Relaxed surfaces of FeAlCo2 (Fm-3m)

Miller indices refer to the conventional cell with roughly a = 5.7 Å. A slab's termination, or an adsorbate's site, needn't be the most stable one. Unless it was free, the lattice is the bulk crystal's, which may come from another functional.

A (110) slab (5 Al, 10 Co and 5 Fe atoms, net moment 25.4 μB), relaxed in RPBE:
20
Lattice="4.0654 0 0 0 5.7494 0 0 0 22.2709" pbc="T T F"
Al 0 2.875 6.98
Fe 0 0 7.126
Co 2.033 1.439 7.139
Co 2.033 4.311 7.139
Al 2.033 0 9.128
Co 0 1.443 9.096
Fe 2.033 2.875 9.083
Co 0 4.307 9.096
Fe 0 0 11.135
Co 2.033 1.442 11.135
Al 0 2.875 11.135
Co 2.033 4.307 11.135
Al 2.033 0 13.143
Co 0 1.443 13.175
Fe 2.033 2.875 13.188
Co 0 4.307 13.175
Fe 0 0 15.145
Co 2.033 1.439 15.131
Co 2.033 4.311 15.131
Al 0 2.875 15.291

A (110) slab with N added as an adsorbate (10 Al, 20 Co, 10 Fe and 1 N atoms, net moment 48.7 μB), relaxed in RPBE with the first 24 atoms held:
41
Lattice="4.0654 5.7494 0 -4.0654 5.7494 0 0 0 22.2709" pbc="T T F"
Al 0 2.875 5.73
Al 0 8.624 5.73
Fe 0 0 5.876
Co -2.033 4.311 5.889
Co 2.033 4.311 5.889
Fe 0 5.749 5.876
Co -2.033 7.188 5.889
Co 2.033 7.188 5.889
Co 0 1.443 7.846
Fe -2.033 2.875 7.833
Fe 2.033 2.875 7.833
Co 0 4.307 7.846
Co 0 7.192 7.846
Co 0 10.056 7.846
Al -2.033 5.749 7.878
Al 2.033 5.749 7.878
Fe 0 0 9.885
Al 0 2.875 9.885
Co -2.033 4.307 9.885
Co 2.033 4.307 9.885
Fe 0 5.749 9.885
Co -2.033 7.191 9.885
Co 2.033 7.191 9.885
Al 0 8.624 9.885
Co 0.017 1.435 11.939
Fe 2.033 2.915 11.91
Co -0.017 4.314 11.939
Al -2.033 5.749 11.906
Al 2.033 5.749 11.883
Co -0.017 7.185 11.939
Fe 2.033 8.584 11.91
Co 0.017 10.063 11.939
Co -2.033 4.118 13.895
Co 2.033 4.377 13.863
Co 2.033 7.122 13.863
Co -2.033 7.381 13.895
Al 0 2.875 14.035
Fe -4.029 5.749 13.981
Fe -0.037 5.749 13.981
Al 0 8.624 14.035
N -2.033 5.749 14.529

A (110) slab with N added as an adsorbate (10 Al, 20 Co, 10 Fe and 1 N atoms, net moment 49.3 μB), relaxed in RPBE with the first 24 atoms held:
41
Lattice="4.0654 5.7494 0 -4.0654 5.7494 0 0 0 22.2709" pbc="T T F"
Al 0 2.875 5.73
Al 0 8.624 5.73
Fe 0 0 5.876
Co -2.033 4.311 5.889
Co 2.033 4.311 5.889
Fe 0 5.749 5.876
Co -2.033 7.188 5.889
Co 2.033 7.188 5.889
Co 0 1.443 7.846
Fe -2.033 2.875 7.833
Fe 2.033 2.875 7.833
Co 0 4.307 7.846
Co 0 7.192 7.846
Co 0 10.056 7.846
Al -2.033 5.749 7.878
Al 2.033 5.749 7.878
Fe 0 0 9.885
Al 0 2.875 9.885
Co -2.033 4.307 9.885
Co 2.033 4.307 9.885
Fe 0 5.749 9.885
Co -2.033 7.191 9.885
Co 2.033 7.191 9.885
Al 0 8.624 9.885
Co 0.01 1.441 11.946
Fe 2.032 2.892 11.912
Co -0.014 4.311 11.938
Al -2.034 5.749 11.86
Al 2.04 5.749 11.894
Co -0.014 7.187 11.938
Fe 2.032 8.607 11.912
Co 0.01 10.058 11.946
Co -2.051 4.343 13.904
Co 2.042 4.317 13.867
Co -2.051 7.156 13.904
Co 2.042 7.181 13.867
Al -0.005 2.911 14.021
Fe 0.064 5.749 13.954
Fe 4.022 5.749 13.995
Al -0.005 8.588 14.021
N -2.491 5.749 14.901

A (110) slab with NH added as an adsorbate (10 Al, 20 Co, 10 Fe, 1 H and 1 N atoms, net moment 50.4 μB), relaxed in RPBE with the first 24 atoms held:
42
Lattice="4.0654 5.7494 0 -4.0654 5.7494 0 0 0 22.2709" pbc="T T F"
Al 0 2.875 5.73
Al 0 8.624 5.73
Fe 0 0 5.876
Co -2.033 4.311 5.889
Co 2.033 4.311 5.889
Fe 0 5.749 5.876
Co -2.033 7.188 5.889
Co 2.033 7.188 5.889
Co 0 1.443 7.846
Fe -2.033 2.875 7.833
Fe 2.033 2.875 7.833
Co 0 4.307 7.846
Co 0 7.192 7.846
Co 0 10.056 7.846
Al -2.033 5.749 7.878
Al 2.033 5.749 7.878
Fe 0 0 9.885
Al 0 2.875 9.885
Co -2.033 4.307 9.885
Co 2.033 4.307 9.885
Fe 0 5.749 9.885
Co -2.033 7.191 9.885
Co 2.033 7.191 9.885
Al 0 8.624 9.885
Co 0.011 1.435 11.932
Fe 2.033 2.896 11.918
Co -0.011 4.314 11.932
Al -2.033 5.749 11.87
Al 2.033 5.749 11.901
Co -0.011 7.185 11.932
Fe 2.033 8.603 11.918
Co 0.011 10.064 11.932
Co -2.033 4.272 13.887
Co 2.033 4.325 13.873
Co -2.033 7.227 13.887
Co 2.033 7.173 13.873
Al 0 2.875 14.02
Fe -4.049 5.749 13.986
Fe -0.017 5.749 13.986
Al 0 8.624 14.02
N -2.033 5.75 15.038
H -2.033 5.75 16.062

A (110) slab with NH added as an adsorbate (10 Al, 20 Co, 10 Fe, 1 H and 1 N atoms, net moment 50 μB), relaxed in RPBE with the first 24 atoms held:
42
Lattice="4.0654 5.7494 0 -4.0654 5.7494 0 0 0 22.2709" pbc="T T F"
Al 0 2.875 5.73
Al 0 8.624 5.73
Fe 0 0 5.876
Co -2.033 4.311 5.889
Co 2.033 4.311 5.889
Fe 0 5.749 5.876
Co -2.033 7.188 5.889
Co 2.033 7.188 5.889
Co 0 1.443 7.846
Fe -2.033 2.875 7.833
Fe 2.033 2.875 7.833
Co 0 4.307 7.846
Co 0 7.192 7.846
Co 0 10.056 7.846
Al -2.033 5.749 7.878
Al 2.033 5.749 7.878
Fe 0 0 9.885
Al 0 2.875 9.885
Co -2.033 4.307 9.885
Co 2.033 4.307 9.885
Fe 0 5.749 9.885
Co -2.033 7.191 9.885
Co 2.033 7.191 9.885
Al 0 8.624 9.885
Co 0.011 1.439 11.931
Fe -2.026 2.87 11.921
Co -0.001 4.313 11.928
Al -2.028 5.749 11.875
Al 2.05 5.749 11.901
Co -0.001 7.186 11.928
Fe -2.026 8.629 11.921
Co 0.011 10.06 11.931
Co -2.036 4.338 13.902
Co 2.051 4.301 13.871
Fe 0.057 5.749 13.939
Co -2.036 7.161 13.902
Co 2.051 7.197 13.871
Al 0 2.906 14.019
Fe 4.036 5.749 13.996
Al 0 8.593 14.019
N -2.471 5.749 15.076
H -2.411 5.75 16.098

A (110) slab (10 Al, 20 Co and 10 Fe atoms, net moment 50.3 μB), relaxed in RPBE with the first 24 atoms held:
40
Lattice="4.0654 5.7494 0 -4.0654 5.7494 0 0 0 22.2709" pbc="T T F"
Al 0 2.875 5.73
Al 0 8.624 5.73
Fe 0 0 5.876
Co -2.033 4.311 5.889
Co 2.033 4.311 5.889
Fe 0 5.749 5.876
Co -2.033 7.188 5.889
Co 2.033 7.188 5.889
Co 0 1.443 7.846
Fe -2.033 2.875 7.833
Fe 2.033 2.875 7.833
Co 0 4.307 7.846
Co 0 7.192 7.846
Co 0 10.056 7.846
Al -2.033 5.749 7.878
Al 2.033 5.749 7.878
Fe 0 0 9.885
Al 0 2.875 9.885
Co -2.033 4.307 9.885
Co 2.033 4.307 9.885
Fe 0 5.749 9.885
Co -2.033 7.191 9.885
Co 2.033 7.191 9.885
Al 0 8.624 9.885
Co 0.003 1.441 11.925
Fe -2.03 2.875 11.938
Co 0.003 4.308 11.925
Al -2.03 5.749 11.893
Al 2.035 5.749 11.892
Co 0.003 7.191 11.925
Fe -2.03 8.623 11.938
Co 0.003 10.057 11.925
Co -2.029 4.311 13.878
Co 2.037 4.31 13.876
Fe -4.061 5.749 13.895
Fe 0.004 5.749 13.895
Co -2.029 7.187 13.878
Co 2.037 7.189 13.876
Al 0.004 2.875 14.039
Al 0.004 8.624 14.039
